Relaxed point defects in SrZnOTe (P63mc)

Each is one defect in a periodic cell, named by the atoms that it adds and removes. Nearby atoms may have rearranged, and its site needn't be the most stable one. Unless it was free, the lattice is the bulk crystal's, which may come from another functional.

Cu in place of one Zn atom (CuO14Sr14Te14Zn13, charge -1), loosely relaxed in r2SCAN:
56
Lattice="10.4625 -3.6243 0 8.37 7.2486 0 0 0 12.3728" pbc="T T T"
Sr 10.461 -1.252 0.084
Sr 6.276 -1.212 0.058
Sr 4.187 2.415 0.059
Sr 8.369 2.412 0.058
Sr 12.553 2.413 0.057
Sr 16.773 2.433 0.083
Sr 10.428 6.055 0.087
O 8.369 7.245 0.458
O 4.193 0.004 0.621
O 8.359 0.002 0.623
O 12.566 0 0.623
O 6.279 3.613 0.625
O 10.457 3.609 0.628
O 14.637 3.63 0.626
Cu 18.822 3.617 2.416
Zn 4.151 -0.044 2.527
Zn 8.421 -0.013 2.528
Zn 12.516 -0.027 2.529
Zn 14.689 3.601 2.531
Zn 6.261 3.667 2.531
Zn 10.46 3.667 2.534
Te 10.467 -1.254 3.592
Te 6.284 -1.199 3.594
Te 4.182 2.408 3.593
Te 8.361 2.422 3.596
Te 12.556 2.416 3.584
Te 16.778 2.439 3.592
Te 10.418 6.067 3.595
Sr 8.379 -2.42 6.173
Sr 2.082 1.21 6.171
Sr 6.279 1.212 6.193
Sr 10.468 1.194 6.163
Sr 14.663 1.224 6.163
Sr 8.375 4.846 6.17
Sr 12.54 4.842 6.161
O 0.002 0.001 6.789
O 4.183 0.005 6.772
O 8.371 0 6.773
O 12.569 0.004 6.769
O 6.284 3.628 6.773
O 10.461 3.616 6.769
O 14.642 3.635 6.769
Zn 10.462 -3.623 8.689
Zn 4.179 0.002 8.67
Zn 8.374 -0.001 8.672
Zn 12.57 0.007 8.667
Zn 6.281 3.638 8.672
Zn 10.459 3.614 8.667
Zn 14.638 3.639 8.668
Te 8.362 -2.416 9.776
Te 2.098 1.211 9.775
Te 6.278 1.21 9.777
Te 10.469 1.197 9.781
Te 14.651 1.215 9.783
Te 8.373 4.824 9.775
Te 12.546 4.831 9.783

Cu in place of one Zn atom (CuO28Sr28Te28Zn27, atomic moments summing to 0.8 μB), relaxed in r2SCAN:
112
Lattice="0 -14.4972 0 4.185 -7.2486 12.3728 -14.6474 -3.6243 0" pbc="T T T"
Sr -10.453 -15.685 0.025
Sr -6.27 -15.691 0.027
Sr -12.548 -12.071 0.025
Sr -8.367 -12.06 0.02
Sr -4.177 -12.079 0.023
Sr 0.009 -12.091 0.025
Sr -6.281 -8.451 0.019
Sr -2.086 -8.458 0.026
Sr -10.47 -8.434 0.024
Sr -12.572 -4.805 0.014
Sr -8.375 -4.816 0.023
Sr -4.184 -4.832 0.027
Sr -0.008 -4.817 0.025
Sr -2.074 -1.193 0.041
O -0.005 -14.483 0.502
O -12.545 -14.482 0.604
O -8.36 -14.474 0.6
O -4.183 -14.486 0.604
O -6.27 -10.865 0.601
O -2.088 -10.873 0.599
O -10.46 -10.849 0.603
O -4.181 -7.254 0.601
O -12.564 -7.227 0.601
O -8.371 -7.235 0.601
O 0.005 -7.238 0.601
O -10.465 -3.604 0.6
O -6.279 -3.615 0.603
O -2.101 -3.626 0.605
Cu 0.042 -14.49 2.412
Zn -10.493 -18.101 2.497
Zn -12.58 -14.494 2.503
Zn -8.371 -14.479 2.497
Zn -4.149 -14.504 2.501
Zn -10.473 -10.85 2.499
Zn -6.278 -10.867 2.497
Zn -2.078 -10.903 2.495
Zn -4.185 -7.257 2.498
Zn -12.591 -7.2 2.497
Zn -8.378 -7.236 2.498
Zn 0.005 -7.236 2.498
Zn -6.288 -3.614 2.5
Zn -2.109 -3.594 2.504
Te -12.615 -19.261 3.579
Te -10.468 -15.684 3.592
Te -6.266 -15.689 3.59
Te -2.026 -15.68 3.566
Te -12.559 -12.069 3.597
Te -8.373 -12.058 3.594
Te -4.187 -12.076 3.595
Te 0.024 -12.146 3.562
Te -2.08 -8.47 3.59
Te -10.484 -8.419 3.591
Te -6.281 -8.449 3.595
Te -8.392 -4.818 3.591
Te -4.192 -4.837 3.591
Te -0.009 -4.824 3.597
Sr -10.46 -20.52 6.216
Sr -8.356 -16.899 6.21
Sr -4.165 -16.897 6.19
Sr 0.001 -16.902 6.21
Sr -10.453 -13.273 6.216
Sr -6.269 -13.276 6.213
Sr -2.08 -13.287 6.199
Sr 2.099 -13.276 6.219
Sr -4.177 -9.658 6.212
Sr 0.007 -9.665 6.206
Sr -8.367 -9.65 6.214
Sr -6.272 -6.025 6.213
Sr -2.086 -6.036 6.214
Sr 2.094 -6.028 6.216
O -10.452 -18.104 6.786
O -6.264 -18.106 6.78
O -2.088 -18.118 6.784
O 2.097 -18.105 6.783
O -8.362 -14.484 6.784
O -4.178 -14.486 6.783
O 0.008 -14.489 6.789
O -10.459 -10.856 6.785
O -6.273 -10.859 6.783
O -2.086 -10.868 6.781
O 2.102 -10.859 6.787
O -8.367 -7.231 6.783
O -4.183 -7.239 6.783
O 0.003 -7.246 6.781
Zn -8.367 -21.731 8.684
Zn -10.45 -18.107 8.686
Zn -6.27 -18.106 8.68
Zn -2.089 -18.116 8.683
Zn 2.098 -18.113 8.683
Zn -8.366 -14.486 8.684
Zn -4.18 -14.487 8.682
Zn 0.007 -14.495 8.686
Zn -10.459 -10.857 8.686
Zn -6.273 -10.86 8.684
Zn -2.087 -10.867 8.681
Zn 2.103 -10.858 8.686
Zn -4.181 -7.237 8.683
Zn 0.005 -7.248 8.681
Te -10.456 -20.528 9.783
Te -6.27 -20.525 9.777
Te -2.087 -20.529 9.778
Te -8.361 -16.902 9.784
Te -4.179 -16.905 9.775
Te 0.006 -16.91 9.783
Te -10.453 -13.277 9.776
Te -6.269 -13.277 9.779
Te -2.088 -13.28 9.78
Te 2.101 -13.281 9.776
Te -8.361 -9.651 9.776
Te -4.177 -9.655 9.779
Te 0.005 -9.659 9.78
Te 2.092 -6.032 9.772
